Relaxed structures from a DFT study of Mg at the Σ5 (210)[001] symmetric tilt grain boundary in fcc Cu

They can include metastable forms and reference structures, such as a clean host or a free molecule. Learned potentials proposed many of the starting structures, and made any amorphous part.

A periodic cell (Cu179Mg), relaxed in r2SCAN with the first 30 atoms held:
180
Lattice="10.727 0 0 3.5757 7.9954 0 0 0 24.6857" pbc="T T T"
Cu 2.682 3.903 0
Cu 6.257 3.903 0
Cu 9.833 3.903 0
Cu 4.47 7.901 0
Cu 8.045 7.901 0
Cu 11.621 7.901 0
Cu 4.47 2.358 1.133
Cu 8.045 2.358 1.133
Cu 11.621 2.358 1.133
Cu 6.257 6.355 1.133
Cu 9.833 6.355 1.133
Cu 13.409 6.355 1.133
Cu 2.682 0.771 1.672
Cu 6.257 0.771 1.672
Cu 9.833 0.771 1.672
Cu 4.47 4.769 1.672
Cu 8.045 4.769 1.672
Cu 11.621 4.769 1.672
Cu 2.682 0.771 23.013
Cu 6.257 0.771 23.013
Cu 9.833 0.771 23.013
Cu 4.47 4.769 23.013
Cu 8.045 4.769 23.013
Cu 11.621 4.769 23.013
Cu 4.47 2.358 23.553
Cu 8.045 2.358 23.553
Cu 11.621 2.358 23.553
Cu 6.257 6.355 23.553
Cu 9.833 6.355 23.553
Cu 13.409 6.355 23.553
Cu 2.685 3.202 2.557
Cu 6.258 3.203 2.557
Cu 9.831 3.2 2.557
Cu 4.469 7.202 2.561
Cu 8.044 7.199 2.557
Cu 11.623 7.196 2.56
Cu 0.893 1.56 3.404
Cu 4.474 1.559 3.397
Cu 8.043 1.557 3.397
Cu 2.685 5.56 3.4
Cu 6.256 5.562 3.399
Cu 9.83 5.556 3.397
Cu 4.474 3.976 4.15
Cu 8.04 3.974 4.147
Cu 11.621 3.978 4.132
Cu 9.834 7.963 4.145
Cu 6.258 7.975 4.155
Cu 13.407 7.971 4.159
Cu 2.691 2.375 4.954
Cu 6.259 2.372 4.96
Cu 9.822 2.374 4.955
Cu 4.472 6.377 4.964
Cu 8.045 6.369 4.96
Cu 11.618 6.362 4.966
Cu 0.89 0.774 5.791
Cu 4.491 0.76 5.765
Cu 8.025 0.754 5.769
Cu 2.689 4.766 5.768
Cu 6.259 4.764 5.773
Cu 9.823 4.765 5.768
Cu 4.482 3.163 6.548
Cu 11.619 3.181 6.506
Cu 6.265 7.168 6.548
Cu 8.035 3.165 6.551
Cu 9.833 7.156 6.56
Cu 13.4 7.152 6.556
Cu 2.719 1.549 7.336
Cu 9.793 1.542 7.339
Cu 6.259 1.562 7.379
Cu 11.615 5.544 7.379
Cu 4.49 5.557 7.358
Cu 8.03 5.571 7.363
Cu 2.72 4 8.161
Cu 6.26 3.955 8.186
Cu 9.79 4 8.164
Cu 4.472 7.919 8.17
Cu 11.612 7.949 8.189
Cu 8.05 7.96 8.182
Cu 4.449 2.385 8.946
Cu 8.065 2.38 8.947
Mg 11.618 2.392 8.947
Cu 6.267 6.372 8.939
Cu 9.822 6.387 8.95
Cu 13.409 6.38 8.939
Cu 2.71 0.715 9.806
Cu 9.803 0.711 9.814
Cu 6.254 0.754 9.78
Cu 8.041 4.744 9.788
Cu 4.473 4.753 9.785
Cu 11.619 4.803 9.804
Cu 2.704 3.198 10.735
Cu 6.252 3.192 10.663
Cu 9.812 3.184 10.741
Cu 4.478 7.186 10.662
Cu 8.057 7.176 10.685
Cu 11.596 7.187 10.706
Cu 4.483 1.597 11.224
Cu 8.021 1.602 11.227
Cu 2.694 5.618 11.222
Cu 6.258 5.602 11.221
Cu 9.816 5.588 11.228
Cu 0.9 1.559 11.273
Cu 2.693 0.047 12.365
Cu 6.248 0.051 12.362
Cu 9.825 0.051 12.364
Cu 11.623 4.048 12.351
Cu 4.491 4.065 12.365
Cu 8.017 4.058 12.368
Cu 0.893 1.611 13.523
Cu 4.469 1.607 13.489
Cu 8.04 1.604 13.491
Cu 2.68 5.602 13.487
Cu 6.256 5.611 13.49
Cu 9.83 5.599 13.49
Cu 2.687 3.196 14.028
Cu 6.254 3.194 14.042
Cu 9.825 3.193 14.027
Cu 4.466 7.193 14.031
Cu 8.047 7.191 14.037
Cu 11.616 7.187 14.029
Cu 2.685 0.759 14.924
Cu 6.255 0.758 14.92
Cu 9.825 0.758 14.923
Cu 4.469 4.76 14.92
Cu 8.041 4.757 14.921
Cu 11.619 4.752 14.915
Cu 4.468 2.399 15.76
Cu 8.042 2.397 15.761
Cu 11.619 2.402 15.773
Cu 6.255 6.395 15.76
Cu 9.831 6.393 15.759
Cu 13.405 6.393 15.757
Cu 2.682 3.976 16.512
Cu 6.255 3.977 16.515
Cu 9.829 3.977 16.511
Cu 4.467 7.975 16.511
Cu 8.045 7.974 16.514
Cu 11.617 7.973 16.512
Cu 2.682 1.578 17.325
Cu 6.256 1.578 17.323
Cu 9.83 1.577 17.325
Cu 4.468 5.576 17.322
Cu 8.043 5.576 17.323
Cu 11.62 5.573 17.321
Cu 4.468 3.183 18.137
Cu 8.044 3.183 18.137
Cu 11.619 3.184 18.14
Cu 6.256 7.18 18.136
Cu 9.832 7.179 18.136
Cu 13.407 7.179 18.134
Cu 0.893 0.78 18.91
Cu 4.469 0.779 18.911
Cu 8.044 0.779 18.91
Cu 2.682 4.778 18.91
Cu 6.256 4.778 18.911
Cu 9.832 4.777 18.91
Cu 2.681 2.385 19.725
Cu 6.256 2.385 19.724
Cu 9.831 2.385 19.725
Cu 4.469 6.383 19.724
Cu 8.044 6.383 19.724
Cu 11.62 6.382 19.723
Cu 4.47 3.984 20.535
Cu 8.044 3.984 20.535
Cu 11.621 3.984 20.535
Cu 6.257 7.981 20.534
Cu 9.833 7.98 20.534
Cu 13.408 7.981 20.534
Cu 0.893 1.565 21.286
Cu 4.47 1.565 21.286
Cu 8.044 1.565 21.286
Cu 2.682 5.563 21.285
Cu 6.257 5.564 21.286
Cu 9.833 5.562 21.285
Cu 2.682 3.205 22.127
Cu 6.258 3.205 22.127
Cu 9.833 3.205 22.127
Cu 4.469 7.203 22.126
Cu 8.045 7.202 22.126
Cu 11.621 7.202 22.126

A slab (Cu179Mg), relaxed in r2SCAN with the first 30 atoms held:
180
Lattice="10.727 0 0 3.5757 7.9954 0 0 0 36.25" pbc="T T F"
Cu 2.678 0.809 16.051
Cu 6.254 0.809 16.051
Cu 9.829 0.809 16.051
Cu 4.466 4.806 16.051
Cu 8.042 4.806 16.051
Cu 11.617 4.806 16.051
Cu 4.466 2.399 16.594
Cu 8.042 2.399 16.594
Cu 11.617 2.399 16.594
Cu 6.254 6.396 16.594
Cu 9.829 6.396 16.594
Cu 13.405 6.396 16.594
Cu 2.678 3.949 17.728
Cu 6.254 3.949 17.728
Cu 9.829 3.949 17.728
Cu 4.466 7.947 17.728
Cu 8.042 7.947 17.728
Cu 11.617 7.947 17.728
Cu 4.466 2.401 18.861
Cu 8.042 2.401 18.861
Cu 11.617 2.401 18.861
Cu 6.254 6.399 18.861
Cu 9.829 6.399 18.861
Cu 13.405 6.399 18.861
Cu 2.678 0.811 19.405
Cu 6.254 0.811 19.405
Cu 9.829 0.811 19.405
Cu 4.466 4.809 19.405
Cu 8.042 4.809 19.405
Cu 11.617 4.809 19.405
Cu 0.888 1.622 6.492
Cu 4.463 1.622 6.491
Cu 8.039 1.621 6.492
Cu 2.676 5.619 6.492
Cu 6.251 5.619 6.492
Cu 9.826 5.619 6.492
Cu 2.676 3.203 7.165
Cu 6.251 3.203 7.165
Cu 9.827 3.203 7.165
Cu 4.464 7.201 7.165
Cu 8.039 7.201 7.165
Cu 11.614 7.201 7.165
Cu 2.676 0.788 7.914
Cu 6.251 0.788 7.914
Cu 9.827 0.787 7.914
Cu 4.463 4.785 7.914
Cu 8.039 4.785 7.914
Cu 11.615 4.785 7.914
Cu 4.464 2.421 8.769
Cu 8.039 2.421 8.769
Cu 11.615 2.421 8.769
Cu 6.252 6.419 8.769
Cu 9.827 6.419 8.769
Cu 13.403 6.419 8.769
Cu 0.888 0.017 9.561
Cu 4.464 0.017 9.562
Cu 8.04 0.017 9.562
Cu 2.676 4.015 9.562
Cu 6.252 4.015 9.562
Cu 9.827 4.015 9.562
Cu 2.677 1.606 10.351
Cu 6.253 1.606 10.352
Cu 9.828 1.606 10.351
Cu 4.465 5.604 10.352
Cu 8.04 5.604 10.352
Cu 11.616 5.604 10.352
Cu 4.465 3.206 11.159
Cu 8.041 3.206 11.159
Cu 11.617 3.206 11.159
Cu 6.253 7.204 11.159
Cu 9.829 7.204 11.159
Cu 13.404 7.204 11.159
Cu 0.889 0.811 11.953
Cu 4.465 0.812 11.953
Cu 8.041 0.812 11.953
Cu 2.677 4.809 11.953
Cu 6.253 4.809 11.953
Cu 9.829 4.809 11.953
Cu 2.677 2.417 12.757
Cu 6.253 2.417 12.757
Cu 9.828 2.417 12.757
Cu 4.465 6.415 12.757
Cu 8.041 6.415 12.757
Cu 11.616 6.415 12.757
Cu 2.677 0.018 13.565
Cu 6.253 0.018 13.565
Cu 9.829 0.018 13.565
Cu 4.465 4.015 13.565
Cu 8.041 4.015 13.565
Cu 11.616 4.015 13.565
Cu 0.889 1.602 14.327
Cu 4.465 1.602 14.327
Cu 8.041 1.602 14.327
Cu 2.677 5.599 14.327
Cu 6.253 5.6 14.327
Cu 9.829 5.6 14.327
Cu 2.678 3.241 15.162
Cu 6.254 3.241 15.162
Cu 9.829 3.241 15.162
Cu 4.466 7.239 15.162
Cu 8.042 7.239 15.162
Cu 11.617 7.239 15.162
Cu 2.678 3.241 20.291
Cu 6.254 3.24 20.293
Cu 9.829 3.241 20.293
Cu 4.466 7.239 20.292
Cu 8.042 7.239 20.292
Cu 11.617 7.238 20.294
Cu 0.89 1.601 21.134
Cu 4.465 1.601 21.134
Cu 8.04 1.601 21.132
Cu 2.677 5.599 21.132
Cu 6.253 5.599 21.132
Cu 9.83 5.6 21.132
Cu 2.677 0.018 21.884
Cu 6.252 0.018 21.886
Cu 9.829 0.018 21.886
Cu 4.464 4.016 21.885
Cu 8.04 4.016 21.884
Cu 11.617 4.016 21.884
Cu 2.677 2.417 22.698
Cu 6.251 2.418 22.701
Cu 9.828 2.418 22.699
Cu 4.463 6.415 22.7
Cu 8.039 6.415 22.699
Cu 11.616 6.417 22.704
Cu 0.889 0.809 23.511
Cu 4.462 0.809 23.512
Cu 8.039 0.811 23.505
Cu 2.676 4.808 23.506
Cu 6.25 4.809 23.506
Cu 9.828 4.809 23.504
Cu 4.461 3.211 24.291
Cu 8.039 3.213 24.287
Cu 11.617 3.21 24.287
Cu 6.25 7.209 24.291
Cu 9.825 7.209 24.293
Cu 13.406 7.209 24.293
Cu 2.674 1.606 25.101
Cu 6.25 1.609 25.098
Cu 9.828 1.608 25.096
Cu 4.461 5.607 25.101
Cu 8.038 5.609 25.096
Cu 11.617 5.604 25.101
Cu 0.888 0.007 25.916
Cu 4.458 0.005 25.916
Cu 8.041 0.002 25.898
Cu 2.671 3.999 25.906
Cu 6.249 4.006 25.899
Cu 9.831 4.004 25.894
Cu 4.457 2.413 26.688
Cu 8.04 2.418 26.682
Cu 11.614 2.417 26.689
Cu 6.245 6.422 26.693
Cu 9.832 6.413 26.691
Cu 13.398 6.412 26.696
Cu 2.67 0.814 27.524
Cu 6.262 0.812 27.476
Cu 9.814 0.818 27.479
Cu 4.45 4.812 27.482
Cu 8.044 4.829 27.472
Cu 11.615 4.819 27.494
Cu 6.269 3.186 28.317
Cu 9.805 3.208 28.324
Cu 2.671 3.172 28.366
Cu 4.473 7.185 28.355
Cu 8.021 7.192 28.354
Cu 11.615 7.184 28.354
Cu 0.833 1.632 29.064
Cu 4.506 1.63 29.063
Cu 8.042 1.605 29.089
Cu 2.678 5.599 29.095
Cu 6.249 5.576 29.053
Cu 9.818 5.615 29.092
Cu 6.233 0.032 29.768
Cu 9.843 0.022 29.771
Cu 4.48 4.021 29.765
Cu 8.031 4.033 29.763
Cu 11.597 4.025 29.769
Mg 2.67 0.055 30.126

A slab (Cu180Mg), relaxed in r2SCAN with the first 30 atoms held:
181
Lattice="10.727 0 0 3.5757 7.9954 0 0 0 36.25" pbc="T T F"
Cu 2.678 0.809 16.051
Cu 6.254 0.809 16.051
Cu 9.829 0.809 16.051
Cu 4.466 4.806 16.051
Cu 8.042 4.806 16.051
Cu 11.617 4.806 16.051
Cu 4.466 2.399 16.594
Cu 8.042 2.399 16.594
Cu 11.617 2.399 16.594
Cu 6.254 6.396 16.594
Cu 9.829 6.396 16.594
Cu 13.405 6.396 16.594
Cu 2.678 3.949 17.728
Cu 6.254 3.949 17.728
Cu 9.829 3.949 17.728
Cu 4.466 7.947 17.728
Cu 8.042 7.947 17.728
Cu 11.617 7.947 17.728
Cu 4.466 2.401 18.861
Cu 8.042 2.401 18.861
Cu 11.617 2.401 18.861
Cu 6.254 6.399 18.861
Cu 9.829 6.399 18.861
Cu 13.405 6.399 18.861
Cu 2.678 0.811 19.405
Cu 6.254 0.811 19.405
Cu 9.829 0.811 19.405
Cu 4.466 4.809 19.405
Cu 8.042 4.809 19.405
Cu 11.617 4.809 19.405
Cu 0.888 1.623 6.491
Cu 4.464 1.623 6.49
Cu 8.039 1.622 6.49
Cu 2.676 5.62 6.491
Cu 6.252 5.62 6.49
Cu 9.826 5.62 6.49
Cu 2.676 3.204 7.164
Cu 6.251 3.204 7.163
Cu 9.826 3.204 7.164
Cu 4.464 7.201 7.163
Cu 8.039 7.202 7.163
Cu 11.614 7.201 7.164
Cu 2.676 0.789 7.912
Cu 6.251 0.788 7.912
Cu 9.826 0.788 7.912
Cu 4.464 4.786 7.912
Cu 8.039 4.786 7.912
Cu 11.614 4.786 7.913
Cu 4.464 2.422 8.767
Cu 8.039 2.422 8.767
Cu 11.615 2.422 8.767
Cu 6.252 6.42 8.767
Cu 9.827 6.42 8.767
Cu 13.403 6.42 8.767
Cu 0.888 0.018 9.56
Cu 4.464 0.018 9.56
Cu 8.039 0.018 9.56
Cu 2.676 4.016 9.56
Cu 6.252 4.015 9.56
Cu 9.827 4.015 9.56
Cu 2.677 1.607 10.351
Cu 6.253 1.607 10.35
Cu 9.828 1.607 10.35
Cu 4.465 5.605 10.35
Cu 8.04 5.605 10.35
Cu 11.616 5.605 10.351
Cu 4.465 3.207 11.158
Cu 8.041 3.207 11.158
Cu 11.617 3.207 11.158
Cu 6.253 7.204 11.158
Cu 9.829 7.204 11.158
Cu 13.405 7.204 11.158
Cu 0.889 0.812 11.952
Cu 4.465 0.812 11.953
Cu 8.041 0.812 11.953
Cu 2.678 4.81 11.953
Cu 6.253 4.809 11.953
Cu 9.828 4.81 11.953
Cu 2.677 2.417 12.757
Cu 6.253 2.417 12.756
Cu 9.828 2.417 12.756
Cu 4.465 6.415 12.757
Cu 8.04 6.415 12.756
Cu 11.616 6.415 12.757
Cu 2.677 0.018 13.564
Cu 6.253 0.018 13.565
Cu 9.829 0.018 13.564
Cu 4.465 4.015 13.564
Cu 8.041 4.015 13.564
Cu 11.616 4.015 13.564
Cu 0.889 1.602 14.326
Cu 4.465 1.602 14.327
Cu 8.041 1.602 14.327
Cu 2.677 5.6 14.327
Cu 6.253 5.6 14.327
Cu 9.829 5.6 14.327
Cu 2.678 3.241 15.162
Cu 6.254 3.241 15.161
Cu 9.829 3.241 15.162
Cu 4.466 7.239 15.163
Cu 8.042 7.239 15.162
Cu 11.617 7.239 15.162
Cu 2.678 3.241 20.293
Cu 6.254 3.241 20.291
Cu 9.83 3.24 20.294
Cu 4.466 7.24 20.293
Cu 8.041 7.24 20.291
Cu 11.618 7.24 20.292
Cu 0.89 1.602 21.134
Cu 4.465 1.602 21.135
Cu 8.042 1.602 21.135
Cu 2.678 5.6 21.131
Cu 6.253 5.599 21.131
Cu 9.83 5.6 21.132
Cu 2.677 0.019 21.888
Cu 6.253 0.02 21.884
Cu 9.829 0.02 21.886
Cu 4.464 4.016 21.886
Cu 8.041 4.016 21.887
Cu 11.616 4.016 21.886
Cu 2.676 2.417 22.703
Cu 6.252 2.418 22.698
Cu 9.828 2.418 22.705
Cu 4.464 6.419 22.699
Cu 8.04 6.417 22.696
Cu 11.615 6.418 22.698
Cu 0.889 0.811 23.512
Cu 4.463 0.809 23.513
Cu 8.039 0.813 23.512
Cu 2.676 4.811 23.504
Cu 6.251 4.81 23.502
Cu 9.828 4.81 23.506
Cu 4.463 3.209 24.291
Cu 8.04 3.211 24.297
Cu 11.616 3.212 24.292
Cu 6.252 7.208 24.296
Cu 9.827 7.213 24.289
Cu 13.403 7.213 24.291
Cu 2.679 1.606 25.107
Cu 6.248 1.609 25.102
Cu 9.827 1.61 25.108
Cu 4.463 5.611 25.094
Cu 8.04 5.613 25.093
Cu 11.616 5.612 25.095
Cu 0.891 0.004 25.913
Cu 4.462 0.004 25.918
Cu 8.035 0.01 25.911
Cu 2.68 4.002 25.895
Cu 6.245 4.01 25.887
Cu 9.828 4.006 25.9
Cu 4.461 2.412 26.707
Cu 8.033 2.409 26.702
Cu 11.619 2.41 26.691
Cu 6.246 6.412 26.704
Cu 9.828 6.428 26.688
Cu 13.404 6.42 26.686
Cu 2.684 0.821 27.502
Cu 6.245 0.808 27.523
Cu 9.819 0.816 27.496
Cu 4.447 4.834 27.486
Cu 8.039 4.826 27.468
Cu 11.627 4.821 27.467
Cu 2.662 3.198 28.335
Cu 6.249 3.242 28.259
Cu 9.836 3.176 28.317
Cu 11.595 7.199 28.346
Cu 4.462 7.185 28.36
Cu 8.054 7.185 28.361
Cu 9.836 5.568 29.03
Cu 0.886 1.602 29.092
Cu 4.442 1.629 29.141
Cu 8.056 1.629 29.14
Cu 2.656 5.616 29.087
Cu 6.256 5.608 29.118
Cu 2.687 0.023 29.782
Cu 9.81 0.021 29.778
Cu 4.433 4.042 29.786
Cu 8.073 4.043 29.783
Cu 11.603 4.029 29.76
Mg 9.826 7.933 30.203
Cu 6.253 2.581 30.526

A slab (Cu180Mg), relaxed in r2SCAN with the first 30 atoms held:
181
Lattice="10.727 0 0 3.5757 7.9954 0 0 0 36.25" pbc="T T F"
Cu 2.678 0.809 16.051
Cu 6.254 0.809 16.051
Cu 9.829 0.809 16.051
Cu 4.466 4.806 16.051
Cu 8.042 4.806 16.051
Cu 11.617 4.806 16.051
Cu 4.466 2.399 16.594
Cu 8.042 2.399 16.594
Cu 11.617 2.399 16.594
Cu 6.254 6.396 16.594
Cu 9.829 6.396 16.594
Cu 13.405 6.396 16.594
Cu 2.678 3.949 17.728
Cu 6.254 3.949 17.728
Cu 9.829 3.949 17.728
Cu 4.466 7.947 17.728
Cu 8.042 7.947 17.728
Cu 11.617 7.947 17.728
Cu 4.466 2.401 18.861
Cu 8.042 2.401 18.861
Cu 11.617 2.401 18.861
Cu 6.254 6.399 18.861
Cu 9.829 6.399 18.861
Cu 13.405 6.399 18.861
Cu 2.678 0.811 19.405
Cu 6.254 0.811 19.405
Cu 9.829 0.811 19.405
Cu 4.466 4.809 19.405
Cu 8.042 4.809 19.405
Cu 11.617 4.809 19.405
Mg 2.675 0.063 5.395
Cu 0.832 1.632 6.489
Cu 4.518 1.635 6.489
Cu 8.039 1.618 6.496
Cu 2.667 5.606 6.473
Cu 6.253 5.618 6.474
Cu 9.833 5.613 6.477
Cu 2.674 3.186 7.119
Cu 4.433 7.194 7.124
Cu 8.069 7.201 7.124
Cu 6.274 3.213 7.177
Cu 9.805 3.214 7.174
Cu 11.616 7.193 7.166
Cu 2.675 0.819 7.934
Cu 6.268 0.786 7.933
Cu 9.811 0.787 7.932
Cu 4.46 4.776 7.899
Cu 8.041 4.804 7.923
Cu 11.616 4.772 7.902
Cu 4.473 2.429 8.777
Cu 8.04 2.426 8.778
Cu 11.606 2.427 8.778
Cu 6.247 6.424 8.774
Cu 9.833 6.415 8.766
Cu 13.402 6.409 8.761
Cu 0.887 0.015 9.544
Cu 4.464 0.015 9.544
Cu 2.676 4.005 9.543
Cu 8.042 0.011 9.569
Cu 6.252 4.025 9.556
Cu 9.829 4.017 9.568
Cu 4.461 5.603 10.343
Cu 11.62 5.599 10.349
Cu 2.678 1.609 10.35
Cu 6.254 1.61 10.357
Cu 9.827 1.609 10.359
Cu 8.041 5.61 10.351
Cu 4.465 3.209 11.163
Cu 8.039 3.211 11.164
Cu 11.619 3.208 11.167
Cu 6.251 7.206 11.166
Cu 9.827 7.205 11.156
Cu 13.408 7.204 11.154
Cu 0.891 0.81 11.946
Cu 4.463 0.81 11.946
Cu 2.679 4.807 11.947
Cu 6.25 4.811 11.949
Cu 8.041 0.812 11.955
Cu 9.829 4.81 11.955
Cu 2.679 2.417 12.758
Cu 6.252 2.418 12.759
Cu 9.828 2.419 12.759
Cu 4.463 6.414 12.754
Cu 8.041 6.415 12.756
Cu 11.618 6.415 12.751
Cu 2.677 0.018 13.572
Cu 6.252 0.018 13.563
Cu 9.831 0.019 13.564
Cu 4.466 4.016 13.568
Cu 8.039 4.016 13.568
Cu 11.618 4.016 13.568
Cu 0.891 1.602 14.324
Cu 4.466 1.602 14.324
Cu 8.041 1.602 14.327
Cu 2.677 5.6 14.324
Cu 6.253 5.6 14.324
Cu 9.831 5.6 14.326
Cu 2.679 3.241 15.163
Cu 6.254 3.241 15.164
Cu 9.83 3.241 15.163
Cu 4.465 7.238 15.162
Cu 8.042 7.238 15.162
Cu 11.618 7.238 15.16
Cu 2.678 3.24 20.295
Cu 6.254 3.24 20.295
Cu 9.829 3.241 20.295
Cu 4.466 7.239 20.294
Cu 8.042 7.239 20.294
Cu 11.617 7.238 20.295
Cu 0.89 1.602 21.134
Cu 4.465 1.602 21.133
Cu 8.041 1.602 21.133
Cu 2.678 5.6 21.132
Cu 6.253 5.6 21.133
Cu 9.829 5.6 21.133
Cu 2.677 0.019 21.884
Cu 6.252 0.019 21.885
Cu 9.828 0.019 21.885
Cu 4.465 4.016 21.884
Cu 8.04 4.016 21.885
Cu 11.616 4.016 21.885
Cu 2.676 2.418 22.703
Cu 6.251 2.417 22.703
Cu 9.827 2.418 22.704
Cu 4.464 6.415 22.703
Cu 8.039 6.416 22.703
Cu 11.615 6.416 22.703
Cu 0.888 0.81 23.508
Cu 4.463 0.81 23.508
Cu 8.039 0.811 23.507
Cu 2.676 4.808 23.507
Cu 6.251 4.808 23.507
Cu 9.827 4.808 23.507
Cu 4.463 3.211 24.291
Cu 8.039 3.211 24.291
Cu 11.615 3.211 24.291
Cu 6.251 7.209 24.291
Cu 9.827 7.209 24.291
Cu 13.403 7.209 24.292
Cu 2.675 1.608 25.103
Cu 6.251 1.608 25.103
Cu 9.827 1.608 25.103
Cu 4.463 5.605 25.103
Cu 8.038 5.606 25.102
Cu 11.614 5.606 25.103
Cu 0.887 0.005 25.905
Cu 4.462 0.005 25.905
Cu 8.038 0.005 25.904
Cu 2.675 4.003 25.905
Cu 6.25 4.003 25.904
Cu 9.826 4.003 25.904
Cu 4.461 2.417 26.693
Cu 8.037 2.417 26.693
Cu 11.613 2.417 26.694
Cu 6.249 6.415 26.693
Cu 9.824 6.415 26.693
Cu 13.401 6.415 26.694
Cu 2.673 0.822 27.489
Cu 6.248 0.822 27.489
Cu 9.825 0.822 27.489
Cu 4.461 4.82 27.489
Cu 8.036 4.82 27.489
Cu 11.612 4.82 27.489
Cu 2.673 3.187 28.344
Cu 6.248 3.187 28.343
Cu 9.824 3.187 28.343
Cu 4.461 7.185 28.344
Cu 8.036 7.185 28.344
Cu 11.612 7.185 28.343
Cu 0.886 1.606 29.088
Cu 4.46 1.606 29.088
Cu 8.036 1.606 29.088
Cu 2.673 5.604 29.088
Cu 6.248 5.604 29.088
Cu 9.824 5.604 29.088
Cu 2.673 0.025 29.768
Cu 6.248 0.024 29.766
Cu 9.825 0.025 29.766
Cu 4.461 4.022 29.767
Cu 8.036 4.022 29.766
Cu 11.612 4.022 29.767
